Relaxed point defects in ThBiI7 (C2/m)

Each is one defect in a periodic cell, named by the atoms that it adds and removes. Nearby atoms may have rearranged, and its site needn't be the most stable one. Unless it was free, the lattice is the bulk crystal's, which may come from another functional.

Pb in place of one Bi atom (Bi5I42PbTh6, charge +1), relaxed in r2SCAN+rVV10:
54
Lattice="-7.3854 0 -6.9786 7.4106 0 -13.8065 3.7053 -15.6383 -6.9033" pbc="T T T"
I 1.519 -13.176 -22.766
I 1.249 -8.929 -22.551
I 5.125 -11.098 -22.523
Th 3.85 -13.355 -20.797
Bi 0.037 -6.723 -20.779
Th 0.038 -2.34 -20.778
Bi 3.748 -8.922 -20.746
I 2.35 -15.557 -19.151
I 6.181 -13.391 -18.965
I 2.463 -11.202 -19.021
I 2.53 -6.746 -18.96
I 2.416 -2.315 -18.983
I 6.229 -8.934 -18.908
I 9.832 -11.202 -18.831
I -2.393 -11.2 -15.768
I 1.226 -8.927 -15.688
I -2.517 -6.849 -15.682
I -2.384 -2.326 -15.664
I 1.287 -13.379 -15.64
I 5.007 -11.209 -15.553
I 4.931 -6.743 -15.627
I 1.313 -4.514 -15.622
I 5.035 -2.309 -15.583
I 1.36 -0.047 -15.613
I 5.087 -15.564 -15.428
Pb -3.675 -9.074 -13.884
Bi 3.705 -8.916 -13.85
Bi -0.02 -6.746 -13.893
Th -0.002 -2.309 -13.862
Th 3.595 -13.351 -13.788
I -1.283 -13.207 -12.119
I 2.317 -11.093 -12.074
I -1.169 -8.957 -12.101
I 2.472 -6.763 -12.053
I -1.302 -4.542 -12.104
I 6.115 -0.022 -12.091
I 6.197 -8.917 -12.028
I 6.102 -4.535 -12.025
I 2.334 -2.258 -12.011
I 5.919 -13.167 -11.799
I 1.312 -13.218 -8.688
I 1.214 -8.939 -8.694
I -2.424 -6.771 -8.739
I -6.049 -4.535 -8.748
I 1.34 -4.529 -8.657
I -2.315 -2.27 -8.737
I -6.065 -0.022 -8.681
Th 3.704 -13.401 -6.905
Bi 0.057 -6.744 -6.885
Th 0.032 -2.305 -6.898
I -1.337 -0.034 -5.165
I 2.552 -6.862 -5.089
I -1.271 -4.526 -5.143
I 2.409 -2.301 -5.082

Pb in place of one Bi atom (Bi5I42PbTh6, atomic moments summing to 0.7 μB), relaxed in r2SCAN+rVV10:
54
Lattice="-7.3854 0 -6.9786 7.4106 0 -13.8065 3.7053 -15.6383 -6.9033" pbc="T T T"
I 1.401 -13.307 -22.615
I 1.24 -8.939 -22.557
I 5.074 -11.123 -22.542
Th 3.793 -13.359 -20.788
Bi 3.756 -8.92 -20.763
Bi 0.036 -6.734 -20.779
Th 0.039 -2.31 -20.774
I 2.38 -15.597 -19.092
I 6.146 -13.403 -18.968
I 2.468 -11.175 -19.002
I 2.525 -6.747 -18.958
I 2.428 -2.312 -18.987
I 9.794 -11.226 -18.889
I 6.227 -8.929 -18.92
I -2.368 -11.227 -15.731
I 1.229 -8.92 -15.665
I -2.451 -6.744 -15.708
I -2.387 -2.3 -15.661
I 1.307 -13.394 -15.64
I 4.994 -11.186 -15.57
I 4.929 -6.745 -15.626
I 1.33 -4.488 -15.616
I 5.03 -2.312 -15.575
I 1.346 -0.036 -15.606
I 5.068 -15.598 -15.47
Pb -3.665 -9.007 -13.884
Bi -0.03 -6.741 -13.876
Th -0.002 -2.302 -13.862
Th 3.638 -13.358 -13.8
Bi 3.7 -8.915 -13.825
I -1.282 -13.302 -12.108
I 2.359 -11.117 -12.056
I -1.136 -8.906 -12.053
I -1.304 -4.522 -12.096
I 6.116 -0.021 -12.076
I 6.211 -8.933 -12.021
I 2.514 -6.732 -12.049
I 6.12 -4.525 -12.026
I 2.345 -2.267 -12.022
I 6.023 -13.287 -11.945
I 1.314 -13.335 -8.712
I 1.185 -8.904 -8.729
I -2.463 -6.737 -8.735
I -6.068 -4.523 -8.742
I 1.338 -4.517 -8.67
I -2.312 -2.261 -8.746
I -6.066 -0.027 -8.692
Th 3.699 -13.365 -6.909
Bi 0.074 -6.749 -6.9
Th 0.031 -2.307 -6.899
I -1.321 -0.031 -5.172
I 2.501 -6.755 -5.072
I -1.286 -4.503 -5.149
I 2.412 -2.29 -5.089
